Relaxed structures: Cmcm CaAg(111) on R3m InGaZnO4(11-20)

3 cells of CaAg(111) on 2 of InGaZnO4(11-20), with [1-10] along [1-100]; the film is strained by −4.1% and −4.9% in the plane and +3.8% along its normal. The learned potential PET-MAD placed the film on the substrate, for up to three pairs of terminations. DFT then relaxed up to 6 Å on each side of the interface, with the rest of the substrate held and the rest of the film rigid, and the same atoms of each slab alone.

The strained slab of Cmcm CaAg(111) alone (24 Ag and 24 Ca atoms), relaxed in r2SCAN+rVV10:
48
Lattice="5.7329 0 0 -1.911 17.1474 0 0 0 23.04" pbc="T T F"
Ca 0.547 4.007 6.55
Ca 1.821 9.722 6.545
Ca 3.094 15.438 6.547
Ag 4.933 1.299 6.561
Ag 0.475 7.015 6.561
Ag 1.748 12.73 6.564
Ca 2.065 0.65 7.352
Ca 3.34 6.366 7.355
Ca -1.12 12.082 7.354
Ag 3.389 3.352 7.54
Ag 4.663 9.068 7.538
Ag 0.203 14.783 7.54
Ag 4.992 4.706 9.39
Ag 0.535 10.423 9.386
Ag 1.808 16.138 9.388
Ca 5.037 1.696 9.637
Ca 0.578 7.412 9.637
Ca 1.852 13.128 9.639
Ca 2.12 4.021 10.337
Ca 3.395 9.737 10.335
Ca -1.064 15.453 10.337
Ag 2.186 1.012 10.554
Ag 3.459 6.728 10.555
Ag -0.999 12.443 10.554
Ag 3.751 2.389 12.47
Ag -0.708 8.104 12.47
Ag 0.566 13.82 12.47
Ca 5.058 5.095 12.686
Ca 0.599 10.81 12.686
Ca 1.873 16.526 12.686
Ca 0.878 1.723 13.382
Ca 2.152 7.439 13.382
Ca 3.426 13.155 13.382
Ag 2.182 4.43 13.586
Ag 3.456 10.146 13.586
Ag -1.003 15.861 13.586
Ag 2.512 0.056 15.49
Ag 3.786 5.772 15.49
Ag -0.672 11.488 15.49
Ca 3.827 2.764 15.66
Ca -0.632 8.48 15.66
Ca 0.642 14.196 15.66
Ca 0.89 5.114 16.387
Ca 2.164 10.83 16.387
Ca 3.438 16.546 16.387
Ag 0.96 2.111 16.5
Ag 2.234 7.827 16.5
Ag 3.508 13.543 16.5
